Relaxed structures from a DFT study of these cases:
- tricarbonyl(trimethylenemethane)ruthenium adsorbed on a full inhibitor layer of benzenethiol (bound by PhSH → C6H5S* + ½ H2; 2.8 per nm²) on bare TiN(100)
- the reaction Ru(tmm)(CO)3 → Ru(tmm)(CO)2* + CO* (Ru(tmm)(CO)3 = tricarbonyl(trimethylenemethane)ruthenium) at a full inhibitor layer of benzenethiol (bound by PhSH → C6H5S* + ½ H2; 2.8 per nm²) on bare TiN(100)
- the reaction [C6H5S]* + Ru(tmm)(CO)3 → [C6H5S]Ru(tmm)(CO)2* + CO (Ru(tmm)(CO)3 = tricarbonyl(trimethylenemethane)ruthenium) at a full inhibitor layer of benzenethiol (bound by PhSH → C6H5S* + ½ H2; 2.8 per nm²) on bare TiN(100)
- tricarbonyl(trimethylenemethane)ruthenium adsorbed on a full inhibitor layer of benzenethiol (bound by PhSH → C6H5S* + ½ H2; 2.8 per nm²), less one molecule per cell, on bare TiN(100)
- the reaction Ru(tmm)(CO)3 → Ru(tmm)(CO)2* + CO* (Ru(tmm)(CO)3 = tricarbonyl(trimethylenemethane)ruthenium) at a full inhibitor layer of benzenethiol (bound by PhSH → C6H5S* + ½ H2; 2.8 per nm²), less one molecule per cell, on bare TiN(100)
- the reaction [C6H5S]* + Ru(tmm)(CO)3 → [C6H5S]Ru(tmm)(CO)2* + CO (Ru(tmm)(CO)3 = tricarbonyl(trimethylenemethane)ruthenium) at a full inhibitor layer of benzenethiol (bound by PhSH → C6H5S* + ½ H2; 2.8 per nm²), less one molecule per cell, on bare TiN(100)

They can include metastable forms and reference structures, such as a clean host or a free molecule. Learned potentials proposed many of the starting structures, and made any amorphous part.

A slab (C31H26N80O3RuS4Ti80), relaxed in r2SCAN+rVV10 with the first 80 atoms held:
225
Lattice="13.3585 0 0 0 13.3585 0 0 0 27.5" pbc="T T F"
N 0 0 6
N 6.679 0 6
Ti 4.676 0.668 6
Ti 11.355 0.668 6
N 2.672 1.336 6
N 9.351 1.336 6
Ti 0.668 2.004 6
Ti 7.347 2.004 6
N 5.343 2.672 6
N 12.023 2.672 6
Ti 3.34 3.34 6
Ti 10.019 3.34 6
N 1.336 4.008 6
N 8.015 4.008 6
Ti 6.011 4.676 6
Ti 12.691 4.676 6
N 4.008 5.343 6
N 10.687 5.343 6
Ti 2.004 6.011 6
Ti 8.683 6.011 6
N 0 6.679 6
N 6.679 6.679 6
Ti 4.676 7.347 6
Ti 11.355 7.347 6
N 2.672 8.015 6
N 9.351 8.015 6
Ti 0.668 8.683 6
Ti 7.347 8.683 6
N 5.343 9.351 6
N 12.023 9.351 6
Ti 3.34 10.019 6
Ti 10.019 10.019 6
N 1.336 10.687 6
N 8.015 10.687 6
Ti 6.011 11.355 6
Ti 12.691 11.355 6
N 4.008 12.023 6
N 10.687 12.023 6
Ti 2.004 12.691 6
Ti 8.683 12.691 6
Ti 0 0 8.112
Ti 6.679 0 8.112
N 4.676 0.668 8.112
N 11.355 0.668 8.112
Ti 2.672 1.336 8.112
Ti 9.351 1.336 8.112
N 0.668 2.004 8.112
N 7.347 2.004 8.112
Ti 5.343 2.672 8.112
Ti 12.023 2.672 8.112
N 3.34 3.34 8.112
N 10.019 3.34 8.112
Ti 1.336 4.008 8.112
Ti 8.015 4.008 8.112
N 6.011 4.676 8.112
N 12.691 4.676 8.112
Ti 4.008 5.343 8.112
Ti 10.687 5.343 8.112
N 2.004 6.011 8.112
N 8.683 6.011 8.112
Ti 0 6.679 8.112
Ti 6.679 6.679 8.112
N 4.676 7.347 8.112
N 11.355 7.347 8.112
Ti 2.672 8.015 8.112
Ti 9.351 8.015 8.112
N 0.668 8.683 8.112
N 7.347 8.683 8.112
Ti 5.343 9.351 8.112
Ti 12.023 9.351 8.112
N 3.34 10.019 8.112
N 10.019 10.019 8.112
Ti 1.336 10.687 8.112
Ti 8.015 10.687 8.112
N 6.011 11.355 8.112
N 12.691 11.355 8.112
Ti 4.008 12.023 8.112
Ti 10.687 12.023 8.112
N 2.004 12.691 8.112
N 8.683 12.691 8.112
N 0 0.003 10.247
Ti 4.671 0.66 10.226
Ti 11.338 0.655 10.247
N 2.672 1.337 10.248
Ti 0.676 2.01 10.22
Ti 7.354 1.993 10.231
N 5.344 2.671 10.241
N 12.021 2.667 10.242
Ti 3.34 3.37 10.221
Ti 10.018 3.357 10.216
N 1.329 4.009 10.241
N 8.007 4.005 10.244
Ti 5.997 4.686 10.223
Ti 12.676 4.682 10.224
Ti 2.013 5.996 10.225
Ti 8.697 5.995 10.229
N 6.681 6.68 10.244
Ti 4.661 7.327 10.232
Ti 11.345 7.332 10.229
N 9.353 8.017 10.246
Ti 0.673 8.715 10.237
Ti 7.349 8.685 10.222
N 5.34 9.344 10.242
N 12.024 9.347 10.248
Ti 3.342 10.038 10.237
Ti 10.035 10.034 10.248
N 8.02 10.683 10.244
Ti 6.012 11.36 10.204
Ti 12.698 11.352 10.232
Ti 2.006 12.662 10.236
N 6.677 0 10.262
N 9.348 1.334 10.254
N 4.005 5.347 10.254
N 10.687 5.343 10.252
N 0.003 6.687 10.251
N 2.669 8.019 10.251
N 1.34 10.689 10.258
N 4.011 12.025 10.262
N 10.686 12.023 10.252
Ti 8.672 12.682 10.256
Ti 0.004 0.007 12.245
Ti 5.352 2.681 12.233
Ti 12.026 2.675 12.236
Ti 6.674 6.68 12.235
Ti 13.348 6.679 12.242
Ti 9.353 8.005 12.243
N 6.036 11.306 12.201
N 4.66 0.711 12.311
Ti 2.667 1.347 12.265
Ti 9.327 1.342 12.277
N 0.668 2.007 12.331
N 3.34 3.338 12.285
N 10.016 3.326 12.273
Ti 1.324 4.002 12.274
Ti 8.008 4.011 12.275
N 6.016 4.678 12.335
N 12.7 4.676 12.331
N 1.979 6.023 12.33
Ti 2.665 8.017 12.251
N 7.35 8.674 12.339
Ti 5.353 9.334 12.266
Ti 12.042 9.347 12.27
N 3.357 10.016 12.348
Ti 8.019 10.667 12.274
N 12.682 11.362 12.315
Ti 4.038 12.039 12.344
Ti 10.679 12.035 12.307
Ti 6.65 13.346 12.337
N 11.36 0.683 12.388
N 7.336 2.005 12.356
Ti 3.997 5.34 12.413
Ti 10.683 5.332 12.397
N 8.666 6.02 12.351
N 4.671 7.346 12.379
N 11.354 7.345 12.364
N 0.677 8.677 12.352
N 10.024 10.008 12.387
Ti 1.362 10.719 12.423
N 2.019 12.714 12.36
N 8.671 12.692 12.397
O 10.776 12.109 14.633
S 5.357 12.495 14.626
H 12.003 9.982 14.706
S 10.614 4.936 14.865
S 3.797 5.136 14.894
S 1.356 11.034 14.864
C 2.682 3.778 15.047
C 9.281 3.809 15.018
H 0.904 4.991 15.041
H 4.282 9.842 15
C 6.122 10.956 14.955
H 8.115 11.767 15
H 10.53 2.048 15.059
H 4.217 2.257 15.135
C 9.512 2.418 15.128
C 1.293 3.98 15.092
C 7.957 4.257 15.116
H 7.76 5.321 15.051
C 12.642 9.214 15.144
C 5.365 9.773 15.063
C 7.523 10.861 15.071
C 3.149 2.449 15.153
C 2.269 1.388 15.344
C 0.414 2.912 15.32
C 8.469 1.549 15.416
H 12.713 3.137 15.406
C 6.918 3.374 15.432
H 11.06 7.766 15.352
C 5.99 8.556 15.357
C 0.637 9.512 15.376
C 8.133 9.642 15.373
H 2.661 0.38 15.451
H 8.672 0.491 15.527
C 0.893 1.618 15.452
H 5.379 7.665 15.474
C 12.105 7.993 15.538
C 7.371 8.487 15.53
H 9.211 9.61 15.507
H 0.222 0.785 15.641
C 7.171 2.025 15.605
H 5.919 3.781 15.555
H 7.852 7.55 15.787
C 10.851 12.26 15.781
H 6.381 1.336 15.871
C 1.426 8.551 16.019
C 12.903 7.046 16.174
H 2.47 8.77 16.212
C 0.885 7.334 16.411
H 12.473 6.102 16.485
H 1.522 6.603 16.897
H 0.083 11.299 17.301
H 11.545 9.723 17.516
C 11.231 1.033 17.7
Ru 10.882 12.502 17.655
O 11.489 2.142 17.786
C 8.978 12.587 17.902
C 12.999 11.886 18.095
O 7.851 12.611 18.083
C 11.136 10.361 18.29
H 0.248 12.691 18.49
H 10.288 9.974 18.841
C 12.004 11.297 18.934
C 11.353 12.203 19.829
H 11.927 13.013 20.262
H 10.511 11.85 20.41

A slab (C31H26N80O3RuS4Ti80), relaxed in r2SCAN+rVV10 with the first 80 atoms held:
225
Lattice="13.3585 0 0 0 13.3585 0 0 0 27.5" pbc="T T F"
N 0 0 6
N 6.679 0 6
Ti 4.676 0.668 6
Ti 11.355 0.668 6
N 2.672 1.336 6
N 9.351 1.336 6
Ti 0.668 2.004 6
Ti 7.347 2.004 6
N 5.343 2.672 6
N 12.023 2.672 6
Ti 3.34 3.34 6
Ti 10.019 3.34 6
N 1.336 4.008 6
N 8.015 4.008 6
Ti 6.011 4.676 6
Ti 12.691 4.676 6
N 4.008 5.343 6
N 10.687 5.343 6
Ti 2.004 6.011 6
Ti 8.683 6.011 6
N 0 6.679 6
N 6.679 6.679 6
Ti 4.676 7.347 6
Ti 11.355 7.347 6
N 2.672 8.015 6
N 9.351 8.015 6
Ti 0.668 8.683 6
Ti 7.347 8.683 6
N 5.343 9.351 6
N 12.023 9.351 6
Ti 3.34 10.019 6
Ti 10.019 10.019 6
N 1.336 10.687 6
N 8.015 10.687 6
Ti 6.011 11.355 6
Ti 12.691 11.355 6
N 4.008 12.023 6
N 10.687 12.023 6
Ti 2.004 12.691 6
Ti 8.683 12.691 6
Ti 0 0 8.112
Ti 6.679 0 8.112
N 4.676 0.668 8.112
N 11.355 0.668 8.112
Ti 2.672 1.336 8.112
Ti 9.351 1.336 8.112
N 0.668 2.004 8.112
N 7.347 2.004 8.112
Ti 5.343 2.672 8.112
Ti 12.023 2.672 8.112
N 3.34 3.34 8.112
N 10.019 3.34 8.112
Ti 1.336 4.008 8.112
Ti 8.015 4.008 8.112
N 6.011 4.676 8.112
N 12.691 4.676 8.112
Ti 4.008 5.343 8.112
Ti 10.687 5.343 8.112
N 2.004 6.011 8.112
N 8.683 6.011 8.112
Ti 0 6.679 8.112
Ti 6.679 6.679 8.112
N 4.676 7.347 8.112
N 11.355 7.347 8.112
Ti 2.672 8.015 8.112
Ti 9.351 8.015 8.112
N 0.668 8.683 8.112
N 7.347 8.683 8.112
Ti 5.343 9.351 8.112
Ti 12.023 9.351 8.112
N 3.34 10.019 8.112
N 10.019 10.019 8.112
Ti 1.336 10.687 8.112
Ti 8.015 10.687 8.112
N 6.011 11.355 8.112
N 12.691 11.355 8.112
Ti 4.008 12.023 8.112
Ti 10.687 12.023 8.112
N 2.004 12.691 8.112
N 8.683 12.691 8.112
N 0.001 0.003 10.247
Ti 4.671 0.66 10.227
Ti 11.339 0.656 10.247
N 2.673 1.337 10.247
Ti 0.677 2.009 10.22
Ti 7.354 1.993 10.231
N 5.344 2.671 10.241
N 12.021 2.667 10.242
Ti 3.341 3.369 10.221
Ti 10.018 3.356 10.214
N 1.329 4.01 10.242
N 8.007 4.005 10.244
Ti 5.997 4.686 10.224
Ti 12.676 4.682 10.224
Ti 2.014 5.997 10.224
Ti 8.698 5.995 10.23
N 6.681 6.679 10.244
Ti 4.662 7.326 10.233
Ti 11.346 7.333 10.229
N 9.353 8.017 10.245
Ti 0.674 8.715 10.237
Ti 7.349 8.685 10.222
N 5.34 9.343 10.242
N 12.025 9.347 10.248
Ti 3.342 10.037 10.237
Ti 10.037 10.034 10.249
N 8.021 10.683 10.244
Ti 6.013 11.359 10.204
Ti 12.698 11.351 10.233
Ti 2.007 12.663 10.237
N 6.677 0 10.262
N 9.348 1.335 10.253
N 4.006 5.346 10.255
N 10.688 5.343 10.253
N 0.004 6.687 10.25
N 2.67 8.019 10.251
N 1.34 10.689 10.258
N 4.012 12.025 10.261
N 10.687 12.024 10.253
Ti 8.673 12.682 10.255
Ti 0.003 0.006 12.245
Ti 5.353 2.68 12.232
Ti 12.026 2.677 12.238
Ti 6.674 6.679 12.235
Ti 13.348 6.678 12.241
Ti 9.354 8.004 12.242
N 6.037 11.306 12.201
N 4.662 0.71 12.311
Ti 2.667 1.347 12.266
Ti 9.327 1.342 12.277
N 0.668 2.008 12.332
N 3.341 3.339 12.284
N 10.014 3.325 12.268
Ti 1.325 4.002 12.273
Ti 8.009 4.011 12.276
N 6.016 4.677 12.336
N 12.702 4.677 12.331
N 1.979 6.023 12.329
Ti 2.665 8.016 12.25
N 7.35 8.674 12.338
Ti 5.353 9.334 12.267
Ti 12.043 9.348 12.271
N 3.357 10.016 12.349
Ti 8.02 10.666 12.275
N 12.683 11.363 12.315
Ti 4.039 12.04 12.343
Ti 10.678 12.036 12.307
Ti 6.651 13.345 12.337
N 11.361 0.683 12.388
N 7.336 2.005 12.356
Ti 3.997 5.339 12.413
Ti 10.683 5.331 12.396
N 8.669 6.019 12.356
N 4.672 7.346 12.38
N 11.355 7.344 12.365
N 0.678 8.677 12.352
N 10.025 10.008 12.388
Ti 1.365 10.719 12.421
N 2.02 12.713 12.361
N 8.672 12.691 12.398
O 10.783 12.121 14.639
S 5.365 12.495 14.627
H 11.995 9.982 14.697
S 10.642 4.88 14.859
S 3.783 5.14 14.896
S 1.353 11.028 14.863
C 2.681 3.771 15.047
C 9.287 3.78 15.012
H 7.796 5.322 15.041
H 4.285 9.844 15
C 6.127 10.954 14.954
H 8.124 11.758 14.998
H 10.503 1.996 15.055
H 4.232 2.265 15.11
C 3.162 2.445 15.139
C 9.491 2.386 15.124
C 1.291 3.957 15.108
C 7.972 4.254 15.107
H 0.89 4.964 15.067
C 12.632 9.213 15.136
C 5.368 9.773 15.063
C 7.528 10.855 15.07
C 2.295 1.373 15.329
C 0.426 2.879 15.336
H 11.048 7.766 15.337
H 2.699 0.369 15.425
C 8.433 1.537 15.421
H 12.723 3.09 15.431
C 6.917 3.392 15.426
C 5.989 8.555 15.358
C 0.626 9.509 15.374
C 8.135 9.635 15.373
H 8.615 0.476 15.54
C 0.918 1.588 15.452
H 5.924 3.816 15.546
H 5.376 7.666 15.476
C 12.092 7.992 15.527
C 7.37 8.482 15.53
H 9.212 9.599 15.507
H 0.257 0.747 15.64
C 7.145 2.039 15.607
H 7.847 7.544 15.791
C 10.878 12.29 15.783
H 6.342 1.367 15.878
C 1.411 8.547 16.018
C 12.886 7.043 16.164
H 2.455 8.764 16.215
C 0.868 7.329 16.407
H 12.455 6.099 16.472
H 1.503 6.597 16.893
H 0.197 11.498 17.265
H 11.753 9.812 17.519
C 11.19 1.096 17.699
Ru 10.935 12.55 17.654
O 11.399 2.215 17.794
C 9.034 12.54 17.93
C 13.09 12.059 18.065
O 7.909 12.518 18.128
C 11.322 10.431 18.296
H 0.295 12.901 18.449
H 10.507 9.997 18.863
C 12.143 11.419 18.922
C 11.456 12.29 19.823
H 11.989 13.133 20.244
H 10.644 11.892 20.418

A slab (C24H20N80S4Ti80), relaxed in r2SCAN+rVV10 with the first 80 atoms held:
208
Lattice="13.3585 0 0 0 13.3585 0 0 0 25" pbc="T T F"
N 0 0 6
N 6.679 0 6
Ti 4.676 0.668 6
Ti 11.355 0.668 6
N 2.672 1.336 6
N 9.351 1.336 6
Ti 0.668 2.004 6
Ti 7.347 2.004 6
N 5.343 2.672 6
N 12.023 2.672 6
Ti 3.34 3.34 6
Ti 10.019 3.34 6
N 1.336 4.008 6
N 8.015 4.008 6
Ti 6.011 4.676 6
Ti 12.691 4.676 6
N 4.008 5.343 6
N 10.687 5.343 6
Ti 2.004 6.011 6
Ti 8.683 6.011 6
N 0 6.679 6
N 6.679 6.679 6
Ti 4.676 7.347 6
Ti 11.355 7.347 6
N 2.672 8.015 6
N 9.351 8.015 6
Ti 0.668 8.683 6
Ti 7.347 8.683 6
N 5.343 9.351 6
N 12.023 9.351 6
Ti 3.34 10.019 6
Ti 10.019 10.019 6
N 1.336 10.687 6
N 8.015 10.687 6
Ti 6.011 11.355 6
Ti 12.691 11.355 6
N 4.008 12.023 6
N 10.687 12.023 6
Ti 2.004 12.691 6
Ti 8.683 12.691 6
Ti 0 0 8.112
Ti 6.679 0 8.112
N 4.676 0.668 8.112
N 11.355 0.668 8.112
Ti 2.672 1.336 8.112
Ti 9.351 1.336 8.112
N 0.668 2.004 8.112
N 7.347 2.004 8.112
Ti 5.343 2.672 8.112
Ti 12.023 2.672 8.112
N 3.34 3.34 8.112
N 10.019 3.34 8.112
Ti 1.336 4.008 8.112
Ti 8.015 4.008 8.112
N 6.011 4.676 8.112
N 12.691 4.676 8.112
Ti 4.008 5.343 8.112
Ti 10.687 5.343 8.112
N 2.004 6.011 8.112
N 8.683 6.011 8.112
Ti 0 6.679 8.112
Ti 6.679 6.679 8.112
N 4.676 7.347 8.112
N 11.355 7.347 8.112
Ti 2.672 8.015 8.112
Ti 9.351 8.015 8.112
N 0.668 8.683 8.112
N 7.347 8.683 8.112
Ti 5.343 9.351 8.112
Ti 12.023 9.351 8.112
N 3.34 10.019 8.112
N 10.019 10.019 8.112
Ti 1.336 10.687 8.112
Ti 8.015 10.687 8.112
N 6.011 11.355 8.112
N 12.691 11.355 8.112
Ti 4.008 12.023 8.112
Ti 10.687 12.023 8.112
N 2.004 12.691 8.112
N 8.683 12.691 8.112
Ti 4.676 0.658 10.228
N 9.345 1.328 10.249
Ti 0.662 2.01 10.236
Ti 7.349 1.993 10.232
N 5.344 2.671 10.24
Ti 10.021 3.339 10.2
Ti 3.342 3.367 10.221
N 1.332 4.01 10.247
N 8.007 4.004 10.243
Ti 5.993 4.686 10.218
Ti 12.681 4.672 10.231
Ti 2.015 6.007 10.229
Ti 8.697 5.996 10.243
N 6.682 6.677 10.244
Ti 4.664 7.325 10.237
Ti 11.358 7.342 10.23
N 9.355 8.009 10.245
Ti 0.674 8.714 10.236
Ti 7.347 8.683 10.218
N 5.337 9.342 10.242
N 12.027 9.35 10.248
Ti 3.338 10.036 10.245
Ti 10.03 10.015 10.234
N 8.02 10.68 10.238
Ti 12.709 11.349 10.226
Ti 6.014 11.356 10.202
N 10.687 12.026 10.249
Ti 2.008 12.675 10.232
Ti 8.66 12.683 10.24
N -0.001 0.005 10.255
Ti 11.35 0.684 10.25
N 2.67 1.34 10.251
N 12.02 2.674 10.262
N 4.005 5.347 10.255
N 10.689 5.341 10.253
N 0.006 6.684 10.252
N 2.671 8.022 10.254
N 1.343 10.694 10.261
N 4.012 12.024 10.263
N 6.675 13.356 10.259
Ti 5.345 2.678 12.231
N 9.967 3.31 12.203
Ti 6.685 6.673 12.239
Ti 9.358 8 12.24
N 6.036 11.301 12.196
Ti 10.678 12.027 12.236
Ti 13.346 0.018 12.262
N 4.663 0.706 12.313
Ti 2.672 1.341 12.273
Ti 9.328 1.322 12.276
Ti 12.004 2.707 12.333
N 3.34 3.343 12.285
Ti 1.338 4.001 12.268
Ti 8.009 3.998 12.272
N 6.023 4.672 12.331
N 12.728 4.698 12.306
Ti 10.693 5.33 12.336
N 1.99 6.023 12.338
Ti 13.354 6.687 12.262
Ti 2.661 8.023 12.259
N 0.676 8.684 12.337
N 7.352 8.67 12.332
Ti 5.352 9.331 12.269
Ti 12.044 9.35 12.281
Ti 8.021 10.66 12.267
N 12.67 11.365 12.316
Ti 4.051 12.04 12.337
N 2.024 12.723 12.338
Ti 6.658 13.343 12.343
N 11.349 0.668 12.411
N 0.662 2.016 12.364
N 7.333 1.995 12.365
Ti 4.003 5.348 12.419
N 8.681 6.011 12.396
N 4.676 7.345 12.382
N 11.354 7.337 12.358
N 3.353 10.021 12.368
N 10.028 10.014 12.388
Ti 1.373 10.744 12.416
N 8.68 12.68 12.396
S 11.152 4.091 14.599
S 5.501 12.519 14.631
S 3.902 5.147 14.896
H 8.487 5.142 14.937
C 6.207 10.95 14.937
S 1.299 11.247 14.85
H 4.571 2.337 14.975
C 9.633 3.325 14.997
C 5.381 9.813 15.046
H 4.305 9.954 14.99
H 11.907 10.287 15.001
C 7.599 10.769 15.047
H 8.252 11.633 14.981
C 3.495 2.422 15.103
C 2.909 3.701 15.111
C 8.444 4.068 15.083
C 12.579 9.441 15.124
H 10.489 1.355 15.162
C 9.575 1.937 15.217
H 11.016 7.964 15.2
C 0.608 9.68 15.2
H 3.222 0.305 15.325
C 2.735 1.274 15.308
C 1.522 3.771 15.302
H 1.026 4.733 15.311
C 12.084 8.148 15.253
C 5.926 8.56 15.335
C 8.13 9.512 15.349
C 7.247 3.455 15.462
H 6.344 4.053 15.547
C 12.947 7.07 15.461
H 5.264 7.707 15.455
C 7.301 8.407 15.505
C 1.455 8.601 15.474
H 9.202 9.416 15.485
C 8.376 1.34 15.599
C 1.367 1.373 15.565
C 0.773 2.622 15.566
H 12.54 6.074 15.587
C 0.953 7.316 15.6
H 2.519 8.78 15.586
C 7.216 2.093 15.737
H 8.348 0.278 15.81
H 0.794 0.477 15.77
H 13.072 2.727 15.761
H 1.653 6.514 15.806
H 7.715 7.44 15.769
H 6.303 1.61 16.057

A slab (C31H26N80O3RuS4Ti80), relaxed in r2SCAN+rVV10 with the first 80 atoms held:
225
Lattice="13.3585 0 0 0 13.3585 0 0 0 27.5" pbc="T T F"
N 0 0 6
N 6.679 0 6
Ti 4.676 0.668 6
Ti 11.355 0.668 6
N 2.672 1.336 6
N 9.351 1.336 6
Ti 0.668 2.004 6
Ti 7.347 2.004 6
N 5.343 2.672 6
N 12.023 2.672 6
Ti 3.34 3.34 6
Ti 10.019 3.34 6
N 1.336 4.008 6
N 8.015 4.008 6
Ti 6.011 4.676 6
Ti 12.691 4.676 6
N 4.008 5.343 6
N 10.687 5.343 6
Ti 2.004 6.011 6
Ti 8.683 6.011 6
N 0 6.679 6
N 6.679 6.679 6
Ti 4.676 7.347 6
Ti 11.355 7.347 6
N 2.672 8.015 6
N 9.351 8.015 6
Ti 0.668 8.683 6
Ti 7.347 8.683 6
N 5.343 9.351 6
N 12.023 9.351 6
Ti 3.34 10.019 6
Ti 10.019 10.019 6
N 1.336 10.687 6
N 8.015 10.687 6
Ti 6.011 11.355 6
Ti 12.691 11.355 6
N 4.008 12.023 6
N 10.687 12.023 6
Ti 2.004 12.691 6
Ti 8.683 12.691 6
Ti 0 0 8.112
Ti 6.679 0 8.112
N 4.676 0.668 8.112
N 11.355 0.668 8.112
Ti 2.672 1.336 8.112
Ti 9.351 1.336 8.112
N 0.668 2.004 8.112
N 7.347 2.004 8.112
Ti 5.343 2.672 8.112
Ti 12.023 2.672 8.112
N 3.34 3.34 8.112
N 10.019 3.34 8.112
Ti 1.336 4.008 8.112
Ti 8.015 4.008 8.112
N 6.011 4.676 8.112
N 12.691 4.676 8.112
Ti 4.008 5.343 8.112
Ti 10.687 5.343 8.112
N 2.004 6.011 8.112
N 8.683 6.011 8.112
Ti 0 6.679 8.112
Ti 6.679 6.679 8.112
N 4.676 7.347 8.112
N 11.355 7.347 8.112
Ti 2.672 8.015 8.112
Ti 9.351 8.015 8.112
N 0.668 8.683 8.112
N 7.347 8.683 8.112
Ti 5.343 9.351 8.112
Ti 12.023 9.351 8.112
N 3.34 10.019 8.112
N 10.019 10.019 8.112
Ti 1.336 10.687 8.112
Ti 8.015 10.687 8.112
N 6.011 11.355 8.112
N 12.691 11.355 8.112
Ti 4.008 12.023 8.112
Ti 10.687 12.023 8.112
N 2.004 12.691 8.112
N 8.683 12.691 8.112
Ti 4.658 0.667 10.222
Ti 0.686 2.007 10.233
Ti 7.35 1.994 10.232
N 5.342 2.672 10.246
N 12.023 2.663 10.248
Ti 3.339 3.362 10.241
Ti 10.019 3.361 10.222
N 1.33 4.006 10.245
N 8.006 4.003 10.245
Ti 5.996 4.684 10.222
Ti 12.676 4.681 10.227
N 4.005 5.344 10.249
Ti 2.015 5.993 10.219
Ti 8.698 5.988 10.221
N 0.002 6.686 10.245
N 6.682 6.68 10.238
Ti 4.662 7.328 10.22
Ti 11.342 7.329 10.23
N 2.669 8.02 10.245
N 9.355 8.018 10.245
Ti 0.674 8.711 10.233
Ti 7.354 8.686 10.218
N 5.344 9.345 10.238
Ti 3.346 10.038 10.229
N 1.337 10.691 10.25
N 8.023 10.683 10.248
Ti 6.016 11.364 10.199
N 10.689 12.023 10.223
Ti 2.008 12.672 10.241
N 0 0.003 10.256
N 6.678 0.001 10.262
Ti 11.334 0.641 10.253
N 2.671 1.339 10.255
N 9.347 1.335 10.263
N 10.688 5.342 10.255
N 12.025 9.348 10.257
Ti 10.042 10.051 10.258
Ti 12.684 11.358 10.255
N 4.012 12.027 10.255
Ti 8.692 12.674 10.274
Ti 5.346 2.686 12.244
Ti 12.02 2.67 12.245
Ti 6.677 6.682 12.224
Ti 13.346 6.685 12.232
Ti 2.675 8.023 12.244
Ti 9.354 8.005 12.241
N 6.038 11.305 12.192
Ti 0.006 0.009 12.256
N 4.665 0.707 12.288
Ti 2.675 1.343 12.317
Ti 9.323 1.347 12.281
N 10.016 3.326 12.294
Ti 1.338 3.996 12.273
Ti 8.005 4.008 12.282
N 6.011 4.682 12.324
N 12.697 4.677 12.345
N 1.983 6.03 12.298
N 8.66 6.019 12.326
N 4.683 7.36 12.337
N 7.35 8.672 12.335
Ti 5.356 9.335 12.262
Ti 12.042 9.34 12.277
N 3.37 10.013 12.324
Ti 8.013 10.663 12.283
N 12.712 11.355 12.35
Ti 4.036 12.027 12.331
Ti 6.653 13.344 12.339
N 11.36 0.696 12.369
N 0.66 2.006 12.378
N 7.335 2.003 12.358
N 3.341 3.35 12.362
Ti 10.677 5.333 12.416
Ti 3.996 5.358 12.414
N 11.355 7.343 12.371
N 0.677 8.672 12.354
N 10.019 9.986 12.377
Ti 1.348 10.703 12.383
Ti 10.678 12.033 12.358
N 2.019 12.699 12.361
N 8.646 12.7 12.392
H 1.201 5.051 14.244
C 10.609 12.02 14.494
O 2.798 1.28 14.588
S 5.326 12.482 14.603
H 12.114 10.05 14.771
S 10.446 5.077 14.876
H 7.547 5.349 14.909
S 3.978 5.669 14.851
S 1.6 10.695 14.87
C 6.107 10.952 14.934
C 9.14 3.908 15.026
C 7.794 4.3 15.028
H 4.289 9.796 14.998
H 8.067 11.816 15.006
C 1.491 4.465 15.114
C 5.375 9.755 15.051
C 7.508 10.891 15.058
C 2.358 0.448 15.292
H 10.464 2.223 15.284
C 9.43 2.543 15.257
C 6.776 3.381 15.322
C 12.631 9.225 15.259
H 5.752 3.743 15.357
H 12.881 3.67 15.395
C 6.03 8.559 15.36
C 8.147 9.689 15.363
H 5.437 7.659 15.494
C 7.412 8.519 15.525
C 0.651 9.328 15.471
H 9.222 9.683 15.504
O 12.336 0.838 15.589
C 8.414 1.645 15.555
C 7.081 2.062 15.606
C 2.775 4.661 15.639
H 10.862 8.035 15.565
O 10.502 11.969 15.629
C 11.928 8.127 15.741
H 8.668 0.617 15.789
C 0.522 3.755 15.81
H 7.911 7.592 15.787
C 13.229 0.152 15.866
H 6.3 1.358 15.859
C 1.311 8.311 16.16
H 2.383 8.378 16.312
C 12.59 7.127 16.449
Ru 1.433 12.627 16.374
C 0.601 7.223 16.657
H 12.037 6.275 16.822
C 3.053 4.129 16.904
C 0.811 3.235 17.063
H 1.123 6.444 17.199
H 4.032 4.29 17.342
H 3.151 10.613 17.47
H 0.053 2.695 17.616
C 2.075 3.441 17.608
C 3.03 11.668 17.687
H 3.936 12.258 17.752
H 0.69 10.333 17.939
C 0.651 11.401 18.115
C 1.702 0.184 18.352
H 2.592 0.797 18.412
C 1.861 12.114 18.359
H 13.089 11.786 18.535
H 2.302 3.07 18.601
H 0.8 0.611 18.774
